Relaxed structures from a DFT study of Al on Ga's site near the interface of amorphous Al2O3 on amorphous InGa3Zn2O8

They can include metastable forms and reference structures, such as a clean host or a free molecule. Learned potentials proposed many of the starting structures, and made any amorphous part.

A periodic cell (Al105Ga59In20O316Zn40), relaxed in HSE06:
540
Lattice="11 11 0 -11 11 0 0 0 25.3497" pbc="T T T"
Ga -2.631 3.939 0.217
O -3.141 9.363 0.218
O 7.861 9.359 0.223
Ga -2.635 14.938 0.221
O 0.27 9.9 0.273
O 0.275 20.896 0.273
In 2.527 3.894 0.396
In 2.528 14.897 0.398
O -5.391 7.192 0.704
O 5.607 7.189 0.709
Zn -3.482 11.303 0.696
Zn 7.529 11.303 0.697
Zn -7.416 11.684 0.67
Zn 3.581 11.683 0.668
Ga -1.424 9.084 0.921
Ga -5.464 16.238 0.947
Ga 5.539 16.241 0.944
Ga -1.422 20.081 0.925
Ga 3.433 7.33 0.98
Ga 3.438 18.332 0.98
O -2.061 5.492 1.144
O 3.679 5.463 1.115
O -2.062 16.492 1.148
O 3.682 16.465 1.116
In -0.03 6.189 1.231
O 1.505 7.715 1.172
O -5.222 14.184 1.194
O 5.783 14.185 1.194
In -0.031 17.188 1.236
O 1.509 18.712 1.174
O -2.022 2.861 1.594
Zn -0.072 2.881 1.65
O -2.023 13.861 1.598
O 0.333 0.993 1.727
O -7.726 10.128 1.747
O 3.271 10.127 1.746
O 0.331 11.993 1.73
O -8.038 13.307 1.673
O 2.961 13.306 1.671
Zn -0.073 13.882 1.654
Zn -9.568 9.69 1.885
Zn 1.429 9.689 1.884
O -2.031 10.539 2.142
O 8.973 10.538 2.142
O -4.727 11.357 2.196
O 6.278 11.355 2.193
O 0.727 4.486 2.344
O -1.132 7.799 2.321
O 0.728 15.486 2.346
O -1.13 18.798 2.33
Ga -4.961 13.103 2.616
Ga 6.041 13.1 2.612
O -7.075 7.82 2.748
O 3.92 7.817 2.749
O -5.019 5.519 2.781
Zn -2.704 6.417 2.766
O -5.022 16.516 2.784
Zn -2.703 17.414 2.773
O -3.761 8.005 3.104
O 7.239 8.001 3.106
Ga -0.722 11.388 3.127
Ga 10.283 11.387 3.126
Zn -2.321 3.675 3.273
Ga -5.395 7.294 3.319
Ga 5.602 7.293 3.317
Zn -2.319 14.675 3.278
Ga -7.159 9.889 3.458
Ga 3.839 9.886 3.456
In -3.722 10.012 3.474
In 7.279 10.008 3.471
Ga -8.181 13.028 3.458
Ga 2.82 13.026 3.456
O 0.364 9.844 3.587
O 0.368 20.844 3.591
O 0.937 6.738 3.893
O 7.276 13.449 3.937
O -3.725 13.451 3.939
O 4.648 13.547 3.855
O -6.354 13.55 3.86
Zn -6.235 15.586 3.912
Zn 4.767 15.583 3.904
O 0.942 17.739 3.898
Ga -0.302 8.088 3.958
Ga -0.297 19.088 3.966
Ga 1.249 4.827 4.078
O -8.141 11.367 4.141
O 2.861 11.366 4.142
Ga 1.252 15.829 4.08
O -1.001 1.83 4.284
O -2.317 5.241 4.302
Zn 2.792 7.141 4.293
O -1.003 12.834 4.284
O -2.315 16.24 4.311
Zn 2.799 18.143 4.291
O -5.591 9.757 4.389
O 5.409 9.751 4.384
O 1.752 2.963 4.577
O 1.753 13.963 4.575
O 3.091 5.216 4.666
O 3.095 16.216 4.661
O -8.053 8.924 5.013
O 2.943 8.923 5.012
O -2.393 10.676 4.958
O 8.608 10.671 4.955
O -5.878 7.219 5.146
O 5.122 7.215 5.145
Zn -9.411 10.344 5.119
Zn 1.585 10.345 5.113
Ga -2.705 12.521 5.213
Ga 8.298 12.516 5.208
O -0.986 8.029 5.63
Ga -5.534 13.462 5.567
Ga 5.472 13.458 5.56
O -5.102 15.266 5.626
O 5.895 15.264 5.619
O -0.97 19.03 5.645
O 0.511 4.702 5.82
O 0.516 15.703 5.823
Zn -0.305 2.909 5.867
Zn -0.305 13.91 5.867
Ga 4.597 8.845 5.96
Ga -6.401 8.85 5.965
O -4.371 12.163 6.115
O 6.633 12.16 6.115
In -3.202 4.977 6.202
In -3.198 15.976 6.215
Zn 4.799 5.865 6.425
Zn 4.795 16.864 6.419
O -2.255 2.856 6.493
In 2.427 3.874 6.522
O -2.252 13.853 6.504
In 2.432 14.865 6.517
Zn -0.268 6.344 6.58
Zn -0.258 17.34 6.597
In -1.896 9.58 6.71
In 9.111 9.58 6.711
O 0.568 10.304 6.698
O 4.042 13.448 6.738
O -6.965 13.454 6.743
O 0.583 21.303 6.712
O -6.474 10.442 6.987
O 4.533 10.432 6.982
O -3.917 9.183 7.237
O 7.096 9.178 7.244
Ga -4.705 10.825 7.378
Ga 6.299 10.816 7.375
O 0.951 2.481 7.457
O -1.826 5.723 7.463
O 1.313 7.073 7.469
O 0.954 13.478 7.453
O -1.822 16.727 7.476
O 1.307 18.075 7.507
O 3.612 5.099 7.741
O -4.702 6.011 7.658
O 3.609 16.093 7.734
O -4.698 17.014 7.663
O -6.788 8.048 7.777
O 4.215 8.041 7.779
Ga 0.844 8.762 7.782
Zn -9.505 11.611 7.783
Zn 1.491 11.602 7.774
Ga 0.851 19.769 7.805
O -2.141 11.263 8.105
O 8.867 11.268 8.086
Ga 4.44 12.923 8.447
O -0.897 8.843 8.471
Ga -6.564 12.932 8.452
In -2.957 13.219 8.498
In 8.038 13.213 8.478
O -0.892 19.884 8.507
Zn 2.858 6.71 8.689
Ga -7.142 9.785 8.663
Ga 3.858 9.779 8.658
O -4.883 12.172 8.699
O 6.121 12.163 8.698
Zn 2.865 17.699 8.712
In -4.835 7.827 8.778
In 6.177 7.825 8.786
O -8.96 9.529 8.932
O 2.033 9.529 8.904
O -7.853 11.744 8.895
O 3.15 11.734 8.878
Ga 5.445 15.834 8.95
Ga -5.546 15.839 8.961
O -3.883 3.986 9.065
O -3.874 14.994 9.069
Ga 0.367 2.745 9.232
Zn -2.226 5.124 9.232
Ga 0.37 13.747 9.223
Zn -2.22 16.139 9.254
O -1.359 3.214 9.526
O -1.347 14.226 9.546
O -5.531 9.705 9.632
O 5.474 9.698 9.623
O 0.26 0.877 9.714
O 0.258 11.881 9.71
O -6.512 14.309 9.658
O 4.483 14.301 9.651
O 1.61 3.961 9.847
Ga 9.602 10.928 9.789
Ga -1.409 10.96 9.813
Ga -1.519 7.92 9.922
O 1.601 14.958 9.861
Ga -1.501 18.915 9.941
O -6.148 6.298 9.966
O 4.887 6.303 9.989
O -3.235 7.322 9.977
O -3.218 18.309 9.986
O -0.952 6.243 10.361
Zn -9.062 11.066 10.385
Zn 1.936 11.052 10.363
O -0.922 17.245 10.373
O 2.096 6.93 10.618
Zn 6.298 11.231 10.565
Zn -4.709 11.252 10.565
O -2.785 12.033 10.577
O 8.22 11.997 10.568
O 2.118 17.91 10.658
Ga 3.085 3.365 10.84
Ga 3.08 14.349 10.834
O -1.217 9.482 10.993
O -1.226 20.474 11.019
In 0.729 5.426 11.162
In 0.73 16.402 11.214
O 2.986 9.796 11.335
O -8.029 9.809 11.37
O 2.454 12.746 11.517
O -8.551 12.775 11.547
In -1.865 2.583 11.667
Zn -3.169 6.311 11.746
In -1.838 13.618 11.69
Ga 4.466 6.382 11.787
Zn -3.184 17.341 11.775
Ga 4.424 17.368 11.768
Ga 2.198 8.282 11.9
Ga 2.193 19.283 11.92
O -0.035 3.551 11.985
O 3.581 4.68 12.049
O 3.567 15.66 12.049
O -5.669 12.024 12.078
O 5.342 11.996 12.084
O -0.014 14.555 12.078
O -2.805 15.478 12.148
O -2.794 4.452 12.154
O -4.931 6.906 12.417
O 6.071 6.992 12.455
Zn 3.69 11.138 12.537
Zn -7.299 11.144 12.558
O -0.683 1.109 12.849
Ga 1.102 1.554 12.846
Ga -1.144 9.099 12.849
O -0.696 12.068 12.818
Ga 1.083 12.533 12.8
Ga -1.169 20.088 12.873
O 3.483 7.46 12.986
O -2.503 7.844 12.964
O 0.629 8.317 12.992
O 3.497 18.469 12.996
O -2.553 18.87 13.022
O 0.619 19.322 13.004
O 0.631 5.643 13.28
O 0.677 16.648 13.314
Ga -4.795 12.865 13.419
Ga 6.198 12.861 13.419
Ga -4.26 8.237 13.545
O -9 11.086 13.549
O 1.982 11.052 13.514
Al 6.753 8.208 13.586
O -2.953 13.112 13.615
O 8.041 13.109 13.617
Al 0.065 4.054 13.699
O -4.987 14.673 13.691
O 6.002 14.665 13.695
Al -3.167 4.085 13.841
Zn 4.14 4.15 13.782
O 6.59 9.935 13.814
O -4.433 10.029 13.792
Al -3.155 15.095 13.837
Al 0.16 15.062 13.847
Zn 4.126 15.138 13.783
O 1.382 13.793 14.044
O 1.307 2.869 14.08
Al 0.719 7.051 14.274
Al 0.729 18.066 14.293
O -1.271 10.022 14.437
O 9.741 10.031 14.449
O -1.443 4.029 14.605
Ga -1.538 11.944 14.577
Ga 9.466 11.948 14.593
O -1.451 15.022 14.601
O -3.483 5.602 14.801
Al -7.235 7.504 14.838
Al 3.758 7.5 14.828
O -3.472 16.609 14.801
O 4.241 5.72 15.028
O 4.224 16.707 15.03
O -5.205 7.61 15.104
O 5.839 7.617 15.078
O -7.588 9.309 15.104
O 3.407 9.301 15.089
Al 2.043 10.474 15.149
O 5.54 12.342 15.117
O -5.463 12.362 15.123
Al -8.947 10.484 15.179
O 2.111 6.783 15.264
O -0.647 7.28 15.327
Al -4.504 10.841 15.324
Al 6.507 10.817 15.3
O 2.118 17.815 15.289
O -0.642 18.288 15.34
O 3.332 3.442 15.506
O 3.334 14.431 15.519
Al -5.101 5.789 15.634
Al -5.088 16.801 15.631
Al -2.208 6.494 15.742
Al -2.2 17.5 15.747
Al 1.518 13.515 15.819
O -0.427 1.911 15.896
Al 1.481 2.525 15.855
Al 2.585 5.131 15.891
Al -1.009 8.994 15.937
O -2.911 11.381 15.905
O 8.089 11.379 15.903
O -0.423 12.909 15.876
O 0.861 15.296 15.882
Al 2.563 16.134 15.867
O 0.718 9.653 16.036
O 2.338 11.956 16.047
Al -1.006 20.002 15.952
O 0.892 4.287 16.12
O -2.691 8.22 16.099
O -8.667 11.979 16.055
O -2.685 19.224 16.106
O 0.719 20.662 16.051
Al -6.167 13.706 16.172
Al 4.84 13.693 16.168
Al -1.116 3.574 16.401
Al -1.129 14.567 16.383
O -5.218 9.801 16.529
O 5.785 9.805 16.526
O -5.128 15.132 16.483
O 5.868 15.125 16.487
Al -4.361 8.215 16.746
Al 6.642 8.22 16.74
Al 4.12 9.364 16.729
Al -6.882 9.357 16.751
O -1.945 5.184 16.936
O -1.941 16.185 16.938
O -2.83 2.874 16.953
O -6.894 7.644 17.017
O 4.115 7.651 16.992
O -2.826 13.875 16.963
O -4.245 6.375 17.177
O -4.242 17.38 17.177
Al -3.608 4.42 17.364
Al -3.609 15.423 17.364
Al -2.941 12.212 17.474
Al 8.059 12.213 17.472
O 2.718 5.32 17.629
O -8.046 10.209 17.634
O 2.964 10.199 17.637
O 2.658 16.302 17.611
O 4.406 12.943 17.663
O -6.595 12.953 17.666
O 1.636 2.54 17.813
Al 1.214 9.626 17.768
O 1.643 13.573 17.767
Al 1.207 20.629 17.783
Al -8.224 12.037 17.924
Al 2.779 12.029 17.911
O -0.711 9.123 18.105
Al 2.94 17.974 18.149
O -0.719 20.121 18.111
O -0.602 3.469 18.221
Al 1.263 4.355 18.235
Al 2.964 6.991 18.152
O 1.498 7.964 18.232
O -0.573 14.48 18.195
O 1.489 18.963 18.241
O -4.363 11.618 18.333
O 6.636 11.621 18.335
Al 1.28 15.341 18.34
O -4.068 8.534 18.473
O 6.934 8.538 18.469
O -1.532 11.823 18.471
O 9.46 11.821 18.479
Al 0.029 12.811 18.524
Al 0.023 1.813 18.558
O 0.21 5.747 18.573
O -10.017 11.207 18.604
O 0.999 11.22 18.575
O 0.217 16.739 18.595
Al -3.655 6.833 18.936
Al -3.656 17.838 18.934
Al -1.434 5.068 18.956
Al -0.152 7.444 18.951
Al -1.44 16.07 18.952
Al -0.156 18.444 18.958
O -3.398 4.788 19.085
O -1.911 6.873 19.085
O -3.396 15.788 19.083
O -1.911 17.872 19.082
Al -5.761 12.555 19.211
Al 5.237 12.555 19.211
Al -1.437 10.259 19.335
Al 9.559 10.259 19.343
Al -4.526 10.062 19.395
Al 6.476 10.066 19.387
O -6.19 9.362 19.636
O 4.819 9.362 19.646
O -7.495 11.935 19.665
O 3.498 11.937 19.664
O 3.565 6.819 19.781
O 3.556 17.798 19.773
O 1.956 4.266 20.035
O -4.945 6.443 20.095
O 6.059 6.444 20.094
O -4.938 13.914 20.131
O 6.056 13.915 20.133
O 1.976 15.252 20.067
O -2.93 10.091 20.215
O 8.063 10.083 20.22
O 0.577 12.906 20.238
O 0.561 1.894 20.272
Al -9.927 11.15 20.488
Al 1.087 11.159 20.468
Al -4.765 15.703 20.523
Al 6.238 15.703 20.524
Al -6 7.839 20.624
Al 5.003 7.84 20.635
O -8.806 9.745 20.595
O 2.197 9.749 20.587
O -5.181 11.466 20.623
O 5.815 11.469 20.624
O -1.125 4.712 20.68
O 0.283 7.504 20.671
Al -7.13 10.472 20.671
Al 3.874 10.472 20.673
O -1.127 15.708 20.677
O 0.278 18.501 20.677
Al 3.025 5.494 20.79
O -0.459 10.335 20.764
Al 3.034 16.498 20.818
O -0.471 21.323 20.779
Al 1.4 3.06 21.218
Al 1.398 14.039 21.242
O 4.451 4.598 21.375
O 4.458 15.6 21.39
Al 0.142 5.832 21.526
Al 1.824 8.153 21.524
Al -4.333 12.822 21.48
Al 6.666 12.823 21.48
Al 0.134 16.833 21.53
Al 1.818 19.152 21.531
O -4.656 8.615 21.577
O 6.345 8.599 21.6
O 1.9 6.258 21.911
O -7.316 8.204 21.875
O 3.685 8.22 21.881
Al -3.293 9.585 21.878
Al 7.704 9.578 21.884
O 1.891 17.253 21.921
O -3.726 4.882 22.032
O -2.659 13.353 21.977
O 8.339 13.351 21.977
O -3.729 15.881 22.032
Al -2.039 4.223 22.143
Al -2.042 15.221 22.145
O -8.234 13.451 22.237
O -9.903 11.387 22.283
O 1.1 11.411 22.264
O 2.772 13.452 22.251
O 0.514 3.998 22.387
O 0.502 14.986 22.392
O -6.996 10.94 22.475
O 4.006 10.941 22.477
Al -0.279 10.184 22.58
Al -6.785 14.385 22.645
Al -0.286 21.173 22.593
O -1.809 9.065 22.707
Al 4.222 14.385 22.654
O -1.815 20.058 22.718
O -1.12 6.044 22.764
O -3.801 11.106 22.843
O 7.198 11.102 22.846
O -5.294 13.451 22.839
O 5.71 13.451 22.843
O -1.128 17.038 22.766
O 0.906 8.834 23.03
Al -8.433 11.829 23.034
Al 2.57 11.825 23.036
O 0.9 19.819 23.036
Al -4.346 5.774 23.438
O -5.912 6.408 23.422
O 5.083 6.405 23.422
Al -4.35 16.773 23.439
Al -1.668 7.483 23.536
Al -6.708 7.923 23.476
Al 4.291 7.923 23.478
Al -5.534 10.817 23.508
Al 5.466 10.814 23.513
Al -2.474 12.364 23.461
Al 8.524 12.36 23.46
Al -1.673 18.476 23.545
O -1.675 3.783 23.937
O -0.969 11.482 23.864
O 10.025 11.477 23.872
O -1.679 14.78 23.942
O -3.34 7.12 24.021
O -3.343 18.113 24.031
Al 0.092 3.976 24.057
O -5.535 9.154 24.126
O 5.462 9.153 24.137
Al 0.086 14.973 24.064
O -6.896 14.479 24.406
O 4.109 14.483 24.413
O 2.961 8.03 24.634
O 2.964 19.03 24.633
O -8.847 11.563 24.69
O 2.148 11.556 24.687
O -4.304 4.594 24.827
Al 1.126 8.396 24.773
Al -5.237 13.592 24.761
Al 5.766 13.59 24.765
O -4.309 15.59 24.827
Al 1.127 19.39 24.778
O -5.826 11.861 24.899
O 5.171 11.862 24.9
O -3.419 12.908 24.863
O 7.582 12.908 24.863
O 0.969 5.152 25.012
O -0.661 7.711 24.981
Al -4.35 8.195 25.045
O 0.967 16.151 25.013
O -0.662 18.706 24.989
O 0.56 2.599 25.06
Al 6.649 8.193 25.052
O 0.561 13.598 25.064
Al 0.44 0.755 25.212
Al 0.437 11.755 25.214
